Relaxed structures: amorphous SiO2/HfO2 with an oxide layer of 75% Zr and 25% V

Each slab has the added oxide between SiO2 below and HfO2 above. Learned potentials melted, quenched and relaxed it. DFT then relaxed only its middle, for up to 12 steps.

A slab (Hf24O113Si24V2Zr6), relaxed in r2SCAN:
169
Lattice="10.5 0 0 0 10.5 0 0 0 30" pbc="T T F"
O 3.967 4.629 5.463
O 3.258 1.998 5.698
O 1.226 3.705 5.754
O 4.621 7.228 5.796
Si 2.859 3.557 6.058
O 6.643 5.344 6.126
Si 5.016 5.669 6.21
O 9.648 1.973 6.527
O 9.304 4.615 6.506
O 6.356 9.007 6.46
O 3.869 9.921 6.515
O 8.404 7.239 6.564
Si 10.417 3.417 6.737
Si 4.815 8.59 6.73
O 8.76 9.915 6.688
Si 3.644 0.997 6.945
Si 8.084 5.656 6.891
Si 7.81 8.662 7.093
Si 8.967 0.831 7.475
O 5.014 1.647 7.534
O 2.965 3.715 7.669
O 4.716 5.544 7.788
O 7.546 1.38 8.034
O 2.458 1.23 8.087
O 0.539 3.223 8.256
O 4.599 8.04 8.259
O 2.336 6.853 8.443
O 8.011 5.58 8.519
Si 2.073 2.758 8.622
Si 6.07 1.26 8.681
Si 3.93 6.607 8.686
O 7.625 8.585 8.726
O 9.85 0.458 8.77
O 5.637 10.237 9.049
O 10.43 6.488 9.243
O 0.984 8.976 9.335
Si 1.225 7.401 9.479
Si 9.055 5.775 9.767
Si 7.051 9.442 9.947
O 6.067 2.297 9.956
Si 10.189 9.955 9.963
O 2.479 3.169 10.093
O 3.896 5.7 10.108
O 9.625 4.469 10.535
O 8.594 9.803 10.526
Si 3.304 4.351 10.837
O 8.259 6.617 10.93
O 1.766 7.269 11.002
Si 5.968 3.164 11.329
O 6.653 4.633 11.268
O 6.318 8.928 11.268
O 0.462 10.431 11.275
O 4.419 3.533 11.632
O 2.148 4.83 11.902
Si 7.438 5.805 12.11
O 0.017 2.317 12.173
Si 1.855 6.382 12.318
Zr 10.185 4.228 12.413
Si 0.471 0.843 12.606
O 6.447 2.23 12.583
O 6.569 6.957 12.929
Si 6.409 8.632 12.884
O 8.464 4.964 13.049
O 2.025 0.766 13.125
O 0.41 6.172 13.069
O 2.683 7.012 13.506
O 5.069 9.341 13.486
O 7.71 9.258 13.641
O 9.907 0.302 13.705
Zr 3.545 0.048 14.12
Si 6.098 2.59 14.149
O 6.064 4.207 14.204
O 4.576 1.993 14.506
O 0.388 3.472 14.454
Si 9.022 9.7 14.509
O 10.011 8.419 14.705
Zr 1.087 7.332 14.791
O 2.404 9.066 14.943
O 7.118 2.019 15.257
O 2.965 4.745 15.611
Hf 6.386 5.339 15.77
O 8.111 6.188 15.88
O 4.895 6.655 15.909
V 0.223 3.933 16.009
O 0.198 5.635 16.009
O 8.675 10.279 15.993
O 2.997 0.762 16.052
Zr 3.494 2.656 16.289
V 3.505 5.959 16.616
O 2.251 7.105 16.551
O 9.149 3.543 16.671
O 5.147 3.827 16.673
Hf 8.107 1.487 16.948
Zr 3.087 9.194 16.884
O 5.015 9.747 16.862
O 1.528 3.201 17.023
Hf 8.89 5.609 17.598
O 6.857 5.279 17.9
O 1.402 9.332 17.872
O 7.234 0.105 18.293
O 9.654 1.208 18.262
O 3.518 5.202 18.294
O 9.788 7.371 18.271
O 4.023 7.745 18.29
O 3.675 2.583 18.436
O 6.936 2.604 18.373
O 0.096 4.883 18.637
O 7.098 8.042 18.633
Hf 5.466 3.953 18.724
Hf 5.487 9.36 18.714
Zr 8.848 9.261 18.802
Hf 1.854 4.107 18.976
O 3.412 10.103 18.984
Si 1.733 9.592 19.458
O 8.595 5.547 19.849
O 0.065 9.609 19.78
Hf 3.652 6.801 20.018
Hf 3.657 1.358 20.122
Hf 7.134 1.509 20.1
O 5.328 5.532 20.088
Hf 10.367 6.537 20.062
O 5.428 0.342 20.178
Hf 10.237 1.168 20.197
O 1.858 5.744 20.198
Hf 7.001 6.731 20.152
O 1.775 0.52 20.339
O 2.053 8.264 20.424
O 8.52 0.082 20.465
O 1.823 2.924 20.507
O 5.308 2.854 20.514
O 8.816 2.66 20.609
O 8.777 7.958 20.595
O 5.276 8.09 20.569
O 0.046 1.684 22.213
O 3.55 1.684 22.218
O 7.047 1.686 22.216
O 0.048 6.933 22.214
O 3.55 6.934 22.217
O 7.043 6.935 22.218
O 0.05 4.209 22.409
O 3.551 4.211 22.409
O 7.045 4.212 22.411
O 0.048 9.461 22.409
O 3.551 9.461 22.41
O 7.046 9.463 22.408
Hf 1.8 3.095 22.697
Hf 5.298 3.094 22.701
Hf 8.797 3.095 22.698
Hf 1.798 8.347 22.695
Hf 5.299 8.344 22.699
Hf 8.797 8.346 22.698
Hf 0.049 0.433 23.798
Hf 3.551 0.43 23.801
Hf 7.049 0.431 23.8
Hf 0.05 5.681 23.797
Hf 3.55 5.681 23.8
Hf 7.047 5.68 23.802
O 1.795 1.726 24.171
O 5.302 1.725 24.177
O 8.8 1.725 24.173
O 1.801 4.533 24.224
O 5.297 4.53 24.232
O 8.798 4.531 24.224
O 1.796 6.975 24.167
O 5.298 6.974 24.174
O 8.8 6.972 24.168
O 1.801 9.785 24.222
O 5.299 9.782 24.227
O 8.797 9.783 24.224

A slab (Hf24O113Si24V2Zr6), relaxed in r2SCAN:
169
Lattice="10.5 0 0 0 10.5 0 0 0 30" pbc="T T F"
O 2.502 4.258 5.328
O 5.231 5.897 5.55
O 10.445 3.09 5.746
Si 3.899 4.96 5.977
O 7.493 2.953 6.172
O 7.966 6.501 6.207
Si 1.437 3.488 6.341
O 4.702 3.563 6.305
Si 9.06 3.06 6.687
Si 6.396 6.218 6.694
O 0.376 6.528 6.72
O 2.119 2.193 7.005
O 3.147 6.063 6.95
Si 6.14 3.351 7.054
Si 9.309 6.097 7.09
O 9.16 4.525 7.331
O 5.918 7.503 7.55
O 6.425 4.864 7.631
Si 1.668 5.991 7.64
O 9.197 1.808 7.72
O 1.319 4.409 7.701
O 5.834 2.175 8.124
O 5.696 10.062 8.288
O 3.481 0.656 8.37
O 9.209 6.753 8.538
Si 2.323 1.757 8.557
Si 6.169 8.598 8.709
Si 5.029 0.92 8.788
O 7.749 8.847 8.901
O 0.892 1.212 9.079
O 1.892 6.64 9.12
Si 9.854 1.72 9.203
O 2.953 2.811 9.625
Si 8.856 7.893 9.599
O 9.809 3.147 9.978
O 5.419 8.092 10.049
O 10.248 8.736 9.995
O 9.182 0.625 10.168
O 4.996 1.205 10.375
Si 3.953 2.362 10.848
Zr 1.423 6.832 11.031
Si 10.036 10.056 11.025
O 8.411 7.281 11.062
O 4.867 3.637 11.176
O 0.762 4.976 11.277
Si 10.286 3.709 11.439
O 3.157 7.603 11.477
Si 4.778 7.671 11.481
O 0.947 0.044 11.635
O 5.252 6.16 11.85
O 3.042 1.718 12.005
O 9.038 9.532 12.185
O 0.529 2.53 12.254
O 8.946 4.081 12.309
Si 5.079 4.668 12.395
O 0.167 7.512 12.445
Si 9.112 7.921 12.421
Si 1.549 1.31 12.499
O 5.282 8.708 12.613
O 7.539 1.873 13.037
Si 7.796 3.462 13.243
O 6.451 4.325 13.179
O 3.769 4.355 13.296
O 8.451 7.574 13.858
O 1.707 0.95 14.042
O 2.35 6.263 14.309
O 7.078 10.056 14.447
Hf 5.296 9.13 14.505
O 9.456 0.564 14.582
V 7.935 1.003 14.58
Si 2.953 4.792 14.614
O 3.263 9.161 14.622
O 8.185 3.341 14.856
O 1.797 3.843 15.211
O 9.381 5.56 15.188
Si 9.226 7.162 15.221
O 5.72 7.342 15.208
Zr 2.092 7.809 15.486
O 0.108 7.893 15.531
O 4.801 0.518 15.647
Zr 2.689 0.515 15.686
O 4.114 4.898 15.776
Si 8.591 4.424 16.029
O 7.691 1.233 16.47
O 0.378 1.293 16.612
O 8.358 7.472 16.597
O 7.384 5.011 16.929
O 2.86 1.901 17.041
O 9.699 3.717 17.006
O 3.058 6.966 17.007
Zr 6.332 7.06 16.993
O 2.139 9.523 16.965
Hf 1.413 3.199 17.102
V 9.399 0.782 17.244
Si 3.662 5.475 17.222
O 5.825 9.086 17.29
Hf 5.752 0.851 17.413
O 9.507 9.633 17.566
O 2.579 4.574 17.933
O 5.063 5.617 18.08
Hf 9.343 7.827 18.469
O 4.999 2.423 18.607
O 4.296 0.057 18.839
O 9.494 1.439 18.78
O 7.118 0.179 18.852
Hf 2.51 9.245 18.909
O 7.551 2.79 19.028
O 10.09 5.938 18.968
O 7.294 7.713 18.974
O 0.762 8.191 19.041
O 0.724 3.106 19.108
Zr 9.335 3.886 19.08
O 4.11 8.018 19.24
Hf 6.026 4.046 19.333
Hf 5.793 9.285 19.509
O 7.809 5.046 19.856
O 2.043 0.315 19.996
Hf 7.774 1.296 20.539
Hf 4.142 1.569 20.469
O 2.285 5.602 20.542
Zr 0.575 1.603 20.568
Hf 0.758 6.825 20.59
O 5.549 5.554 20.692
Hf 3.898 6.67 20.716
Hf 7.343 6.686 20.759
O 9.234 7.631 20.8
O 5.781 0.309 20.937
O 9.398 0.316 20.964
O 5.65 2.941 21.026
O 9.33 2.958 21.023
O 2.443 2.586 21.123
O 2.301 8.144 21.085
O 5.836 8.067 21.156
O 0.56 1.69 22.729
O 4.058 1.69 22.73
O 7.56 1.692 22.729
O 0.561 6.94 22.731
O 4.059 6.94 22.733
O 7.563 6.941 22.732
O 0.566 4.217 22.926
O 4.064 4.216 22.926
O 7.565 4.219 22.923
O 0.564 9.466 22.925
O 4.063 9.466 22.926
O 7.564 9.467 22.923
Hf 2.314 3.102 23.215
Hf 5.814 3.103 23.213
Hf 9.314 3.104 23.213
Hf 2.313 8.352 23.217
Hf 5.813 8.354 23.215
Hf 9.313 8.353 23.216
Hf 0.564 0.439 24.314
Hf 4.064 0.439 24.314
Hf 7.565 0.44 24.312
Hf 0.566 5.688 24.316
Hf 4.066 5.687 24.316
Hf 7.566 5.688 24.315
O 2.31 1.732 24.689
O 5.811 1.733 24.685
O 9.311 1.733 24.685
O 2.317 4.54 24.741
O 5.817 4.541 24.739
O 9.315 4.542 24.739
O 2.311 6.982 24.691
O 5.812 6.983 24.687
O 9.314 6.983 24.689
O 2.315 9.79 24.74
O 5.816 9.792 24.739
O 9.314 9.791 24.739

A slab (Hf24O113Si24V2Zr6), relaxed in r2SCAN:
169
Lattice="10.5 0 0 0 10.5 0 0 0 29" pbc="T T F"
O 4.016 4.548 5.091
O 1.372 5.433 5.21
O 9.2 5.596 5.163
O 5.059 8.904 5.172
O 6.581 5.103 5.297
O 3.246 7.139 5.271
O 7.426 7.683 5.336
O 7.062 10.428 5.409
O 5.934 2.507 5.455
O 2.529 9.743 5.549
O 8.515 2.015 5.558
O 0.161 3.307 5.731
Si 2.9 5.617 5.678
Si 7.759 6.128 5.745
Si 5.436 4.038 5.763
Si 3.629 8.592 5.843
Si 6.535 8.962 5.838
O 0.315 0.647 5.861
Si 0.003 4.905 5.884
Si 7.073 1.446 5.989
Si 9.963 1.967 6.261
Si 1.467 10.311 6.634
O 2.956 5.472 7.304
O 5.168 4.098 7.378
O 7.894 6.068 7.356
O 0.84 8.974 7.353
O 10.377 5.223 7.483
O 3.792 8.636 7.478
O 6.391 8.9 7.477
O 7.075 1.338 7.607
O 2.117 0.875 7.708
O 5.305 6.587 7.837
O 9.82 1.981 7.881
Si 4.356 5.309 8.102
O 4.625 1.343 8.187
Si 5.158 8.145 8.22
Si 9.157 5.873 8.336
O 9.564 7.471 8.607
Si 10.308 8.869 8.633
O 9.288 10.155 8.78
Si 6.088 1.182 8.871
Si 3.148 1.257 8.892
Si 9.553 1.22 9.252
O 2.921 2.648 9.666
O 4.28 5.091 9.666
O 6.466 10.357 9.724
O 9.199 5.256 9.8
O 4.842 8.165 9.781
O 8.56 2.24 10.047
O 6.062 2.312 10.021
O 0.762 8.958 9.964
O 2.863 0.148 10.16
O 0.388 1.087 10.18
Si 1.279 10.317 10.655
Si 7.305 2.934 10.855
O 6.737 4.481 10.872
Si 5.169 4.904 11.018
Si 2.842 3.236 11.195
O 1.664 4.319 11.21
Si 6.724 10.069 11.326
Zr 0.008 5.361 11.392
Si 5.035 7.868 11.369
O 6.494 8.503 11.678
O 8.27 10.326 11.681
O 4.268 3.793 11.768
O 5.097 6.318 11.773
O 5.57 0.404 12.124
O 3.859 8.647 12.136
O 2.573 2.014 12.246
O 1.248 10.189 12.263
O 7.562 2.543 12.411
Zr 3.658 0.074 12.467
O 9.44 4.285 12.542
O 0.458 6.754 12.643
O 10.094 1.828 13.075
Zr 9.558 10.264 13.172
Si 8.883 2.961 13.281
Zr 1.451 1.814 14.063
O 3.116 0.484 14.302
O 9.658 8.611 14.305
Hf 0.602 7.297 14.571
O 8.528 0.344 14.684
O 2.426 8.056 14.738
O 8.661 3.26 14.82
O 1.162 3.483 14.871
O 0.747 0.205 15.17
O 10.336 5.937 15.726
O 4.67 9.478 15.807
Hf 2.547 9.613 15.829
Zr 10.052 4.043 16.088
Zr 9.438 9.875 16.201
O 7.351 8.9 16.48
O 0.587 8.525 16.551
O 3.739 1.858 16.652
Si 5.929 9.761 16.718
O 0.229 2.08 16.958
O 6.174 0.686 17.446
O 8.46 3.962 17.475
O 8.708 0.689 17.585
O 3.174 4.144 17.836
O 2.763 9.39 17.913
O 0.502 4.251 18.006
Hf 7.523 2.315 18.127
V 3.874 2.6 18.065
O 5.584 8.914 18.15
O 5.652 3.207 18.228
O 2.256 6.724 18.164
Hf 7.502 7.781 18.282
O 9.292 8.94 18.257
O 5.93 6.436 18.46
O 8.942 6.442 18.532
Hf 0.378 7.553 18.52
V 0.548 2.386 18.552
Hf 4.008 7.568 18.643
O 2.23 1.843 18.723
O 9.338 2.421 19.23
O 0.459 0.689 19.517
O 4.213 1.008 19.48
Hf 9.44 4.632 19.463
Hf 9.093 0.018 19.58
Hf 5.564 4.743 19.627
Hf 2.225 5.003 19.55
Hf 2.372 10.421 19.613
Hf 5.737 10.36 19.669
O 7.333 1.065 19.853
O 0.481 6.05 19.901
O 7.463 3.982 19.997
O 3.947 6.139 19.987
O 0.817 8.791 20.01
O 7.463 8.874 20.01
O 3.949 3.627 20.148
O 4.017 8.932 20.137
O 0.751 3.543 20.175
O 2.287 4.81 21.733
O 5.789 4.811 21.733
O 9.287 4.81 21.732
O 2.286 10.063 21.745
O 5.789 10.061 21.743
O 9.286 10.062 21.748
O 2.288 2.282 21.932
O 5.785 2.283 21.933
O 9.286 2.283 21.934
O 2.287 7.536 21.937
O 5.786 7.535 21.936
O 9.287 7.535 21.938
Hf 0.537 3.397 22.214
Hf 4.036 3.396 22.217
Hf 7.535 3.397 22.215
Hf 0.537 8.65 22.23
Hf 4.038 8.648 22.227
Hf 7.537 8.649 22.228
Hf 2.287 0.813 23.327
Hf 5.786 0.811 23.326
Hf 9.285 0.815 23.328
Hf 2.286 6.058 23.319
Hf 5.786 6.058 23.319
Hf 9.286 6.057 23.32
O 0.537 1.958 23.744
O 4.035 1.956 23.747
O 7.534 1.958 23.745
O 0.536 4.762 23.689
O 4.038 4.762 23.69
O 7.539 4.763 23.689
O 0.537 7.202 23.748
O 4.035 7.202 23.749
O 7.534 7.203 23.748
O 0.538 10.016 23.704
O 4.041 10.014 23.701
O 7.535 10.016 23.704

A slab (Hf24O113Si24V2Zr6), relaxed in r2SCAN:
169
Lattice="10.5 0 0 0 10.5 0 0 0 30" pbc="T T F"
O 4.233 2.712 5.528
O 6.726 3.791 5.458
O 1.91 1.123 5.918
O 9.252 4.657 5.954
Si 5.255 3.833 6.143
O 4.84 5.424 6.122
O 0.233 6.815 6.271
O 0.331 9.541 6.293
Si 3.357 1.663 6.444
Si 7.985 3.82 6.486
O 4.16 0.255 6.672
O 8.543 8.26 6.747
O 8.288 2.269 6.805
Si 10.364 5.351 6.91
Si 10.164 8.204 6.906
Si 1.011 0.326 7.019
O 1.026 4.237 7.053
O 6.202 9.382 7.146
O 4.175 7.852 7.278
Si 4.406 6.244 7.488
Si 4.647 9.438 7.525
O 10.489 1.35 7.724
O 2.946 2.609 7.725
O 5.408 3.419 7.74
Si 7.622 9.087 7.8
O 7.623 4.59 7.876
O 3.037 5.492 7.878
Si 8.918 1.454 8.043
Si 2.288 4.052 8.054
O 8.337 10.475 8.136
O 1.908 10.267 8.243
O 9.9 5.67 8.442
O 10.433 8.205 8.52
Si 6.268 4.406 8.729
O 5.475 5.844 8.696
O 4.267 9.809 9.066
O 7.386 8.302 9.185
O 8.599 2.178 9.44
Si 10.288 6.881 9.448
O 1.723 3.857 9.573
Si 2.737 9.984 9.58
O 6.861 3.97 10.175
O 0.97 6.208 10.326
O 2.315 8.655 10.443
O 2.467 0.7 10.619
Si 8.329 3.275 10.606
O 9.696 4.191 10.636
Si 0.767 4.614 10.644
O 9.193 7.189 10.593
Si 7.878 8.103 10.693
O 6.716 7.293 11.435
O 8.218 9.488 11.484
O 0.054 0.206 11.732
Si 1.623 0.529 11.996
Si 2.774 8.445 12.003
O 4.389 8.484 12.011
O 8.143 2.691 12.082
O 1.323 4.341 12.14
O 4.643 5.952 12.372
Si 5.454 7.342 12.402
Si 9.405 9.865 12.517
O 2.236 9.768 12.834
O 1.803 1.84 12.857
O 2.128 7.245 12.85
Si 2.013 3.378 13.211
O 9.965 8.507 13.195
O 3.591 3.668 13.362
O 6.174 4.283 13.524
Si 4.688 4.858 13.572
O 8.907 0.29 13.817
Hf 7.382 2.817 13.94
O 6.04 7.699 13.887
O 6.034 1.445 14.043
Zr 0.869 7.623 14.335
O 1.267 3.518 14.658
O 4.283 5.625 14.944
O 0.168 5.911 14.958
O 9.025 3.788 15.079
Si 0.015 4.344 15.363
V 9.132 10.005 15.423
V 6.69 7.555 15.491
O 0.225 9.258 15.612
Zr 4.913 1.805 15.681
O 7.456 6.125 15.701
O 7.902 8.793 15.696
O 2.91 0.963 15.817
O 6.574 3.142 15.933
O 2.39 7.837 15.883
O 8.915 0.601 16.557
O 3.82 3.439 16.596
Zr 3.78 6.501 16.61
O 5.414 7.655 16.611
Hf 2.128 9.777 16.778
O 5.387 0.501 16.901
O 0.431 4.024 16.896
Zr 2.004 2.513 16.98
Zr 7.666 4.352 17.025
O 0.872 0.762 17.171
O 8.523 3.052 18.242
O 6.252 5.092 18.254
O 3.503 5.594 18.317
O 3.382 9.609 18.258
O 8.815 5.819 18.397
O 0.965 9.052 18.512
O 3.303 2.128 18.563
O 8.979 9.193 18.749
Hf 10.187 0.354 18.843
O 5.92 2.258 18.806
Hf 4.662 3.854 18.837
O 0.866 5.865 18.835
O 6.157 9.308 18.784
Hf 4.983 0.356 18.917
O 0.755 2.423 18.856
Zr 10.121 4.178 19.117
Hf 10.049 7.471 19.12
O 8.667 0.873 20.006
Hf 7.412 2.403 20.191
Hf 2.336 5.843 20.239
Hf 7.285 5.813 20.179
Hf 2.358 9.197 20.19
Hf 7.414 9.196 20.205
Hf 2.205 2.185 20.301
O 3.343 3.983 20.346
O 3.351 7.524 20.275
O 0.845 0.415 20.535
O 3.432 0.454 20.455
O 8.601 4.136 20.508
O 8.652 7.379 20.483
O 5.992 4.124 20.62
O 6.202 0.535 20.694
O 0.868 4.053 20.744
O 6.202 7.451 20.689
O 0.832 7.606 20.697
O 2.006 2.283 22.336
O 7.256 2.286 22.335
O 2.004 5.774 22.337
O 7.255 5.776 22.337
O 2.002 9.275 22.333
O 7.252 9.28 22.331
O 4.729 2.276 22.536
O 9.977 2.278 22.529
O 4.726 5.774 22.536
O 9.976 5.777 22.533
O 4.724 9.272 22.529
O 9.975 9.278 22.524
Hf 0.59 0.527 22.815
Hf 5.838 0.524 22.817
Hf 0.593 4.027 22.82
Hf 5.843 4.026 22.823
Hf 0.589 7.526 22.816
Hf 5.838 7.524 22.819
Hf 3.254 2.273 23.923
Hf 8.504 2.276 23.919
Hf 3.253 5.771 23.924
Hf 8.504 5.777 23.922
Hf 3.251 9.27 23.92
Hf 8.503 9.276 23.915
O 1.956 0.528 24.289
O 4.396 0.518 24.342
O 7.207 0.53 24.289
O 9.648 0.524 24.34
O 1.959 4.026 24.297
O 4.402 4.022 24.349
O 7.21 4.029 24.299
O 9.652 4.025 24.343
O 1.956 7.523 24.292
O 4.397 7.524 24.347
O 7.208 7.531 24.29
O 9.649 7.53 24.341

A slab (Hf24O113Si24V2Zr6), relaxed in r2SCAN:
169
Lattice="10.5 0 0 0 10.5 0 0 0 30" pbc="T T F"
O 2.177 1.953 5.342
O 4.917 3.121 5.604
O 10.025 1.533 5.76
O 7.594 2.522 5.856
O 1.139 9.95 5.862
O 7.888 10.375 5.989
Si 1.027 1.058 6.12
Si 3.613 2.255 6.115
O 4.228 0.771 6.289
Si 8.544 1.323 6.405
Si 6.32 3.353 6.441
O 6.665 4.953 6.448
O 7.317 7.693 6.386
O 0.892 7.412 6.601
O 9.104 5.886 6.721
O 3.289 8.769 6.74
O 0.946 4.78 6.943
Si 1.653 8.799 6.909
Si 7.544 6.204 7.029
Si 7.343 9.203 6.989
Si 0.102 6.146 7.25
Si 4.272 9.977 7.258
O 3.107 3.1 7.415
O 5.803 9.532 7.381
O 1.308 1.248 7.726
O 6.145 2.661 7.919
O 8.712 1.345 8.049
Si 2.081 4.221 7.95
O 3.034 5.487 8.306
O 8.376 9.32 8.269
O 1.35 9.315 8.451
O 3.615 0.023 8.643
O 7.179 6.339 8.607
Si 2.012 0.276 8.837
O 10.498 6.438 8.83
Si 8.544 0.18 9.173
O 5.192 5.176 9.216
O 1.443 3.736 9.357
Si 6.307 2.243 9.506
Si 3.811 5.803 9.672
O 7.162 0.872 9.764
Si 6.664 5.284 9.774
O 3.683 7.395 9.94
O 1.809 1.217 10.135
O 6.994 3.67 10.068
O 4.91 1.722 10.32
O 9.58 0.038 10.397
Si 0.065 6.831 10.421
Si 1.244 2.686 10.545
O 1.161 7.984 10.628
O 10.157 2.539 10.822
O 9.111 7.322 10.901
O 3.096 9.806 10.879
O 3.538 4.978 11.034
Si 2.727 8.232 10.965
O 6.781 6.155 11.127
Si 4.349 0.368 11.176
O 0.471 5.628 11.503
O 5.514 9.791 11.48
Si 9.695 1.175 11.588
Si 7.891 7.042 11.934
O 1.955 3.028 11.986
O 8.265 1.423 12.262
O 2.913 7.664 12.435
O 7.398 8.485 12.486
O 3.901 1.025 12.596
Zr 3.801 3.889 12.642
O 0.282 0.935 12.773
Si 6.051 9.264 12.921
Si 0.771 5.306 13.062
O 8.271 6.152 13.194
O 5.559 2.977 13.319
O 2.32 5.241 13.531
O 10.495 4.006 13.7
O 10.064 9.136 13.71
O 6.157 0.134 13.838
O 4.776 5.36 13.834
O 5.148 8.268 13.81
Zr 7.387 1.812 13.936
Zr 1.086 2.288 13.971
O 0.133 6.438 14.12
Zr 3.651 7.031 14.107
O 3.146 2.624 14.341
V 4.385 1.259 14.352
O 7.743 3.801 14.46
V 0.09 8.117 14.763
O 1.874 8.299 14.844
Hf 8.738 5.468 14.965
O 3.653 0.089 15.166
Zr 5.825 4.226 15.153
O 8.785 1.512 15.311
O 5.637 1.996 15.571
O 8.895 7.607 15.654
O 1.078 1.838 15.888
O 7.02 5.782 16.05
O 3.609 6.825 16.268
O 4.426 4.106 16.648
O 9.753 4.512 16.556
O 0.241 8.578 16.734
Zr 2.328 8.304 16.863
Hf 8.86 2.543 16.979
O 7.065 3.562 16.956
Si 9.229 8.079 17.184
O 3.792 1.413 17.658
Hf 1.904 2.254 17.677
Hf 5.557 2.425 17.758
O 7.498 1.323 17.954
Hf 3.762 5.487 18.013
O 2.029 4.191 18.119
O 9.166 6.709 18.126
O 10.449 2.534 18.239
Hf 7.037 5.25 18.201
O 1.992 6.85 18.224
O 8.49 9.115 18.168
O 5.472 6.712 18.268
O 2.437 9.54 18.344
Hf 10.434 4.663 18.566
O 8.595 4.116 18.927
O 5.435 4.156 18.877
O 5.444 9.519 18.861
Hf 7.129 10.423 19.344
Hf 3.733 0.178 19.424
O 2.116 1.547 19.576
O 5.516 1.458 19.63
Hf 5.435 7.686 20.013
O 0.182 6.006 20.15
O 3.673 6.074 20.109
O 7.241 6.082 20.149
Hf 9.008 7.617 20.053
Hf 1.932 7.718 20.07
O 0.179 8.631 20.164
O 7.278 8.641 20.421
O 3.656 8.731 20.439
O 0.216 3.52 20.895
O 3.695 3.399 21.121
O 7.517 0.781 21.2
O 7.221 3.331 21.208
O 3.737 0.863 21.354
O 0.136 1.069 21.424
Hf 1.892 2.361 21.468
Hf 5.419 2.466 21.532
Hf 9.022 2.43 21.617
O 1.957 6.838 21.92
O 5.459 6.837 21.915
O 8.971 6.834 21.919
Hf 0.229 5.301 22.119
Hf 3.728 5.304 22.117
Hf 7.233 5.302 22.117
O 1.977 4.315 22.616
O 5.479 4.318 22.614
O 8.977 4.311 22.624
O 1.962 9.409 22.597
O 5.467 9.41 22.585
O 8.962 9.405 22.6
Hf 0.207 0.007 23.144
Hf 3.709 0.01 23.134
Hf 7.21 0.009 23.146
O 1.967 1.345 23.299
O 5.466 1.345 23.301
O 8.968 1.341 23.317
Hf 1.964 7.741 23.726
Hf 5.465 7.746 23.721
Hf 8.968 7.737 23.727
O 0.219 6.486 23.864
O 3.718 6.49 23.858
O 7.218 6.492 23.855
O 0.214 8.927 24.446
O 3.72 8.932 24.437
O 7.208 8.93 24.446
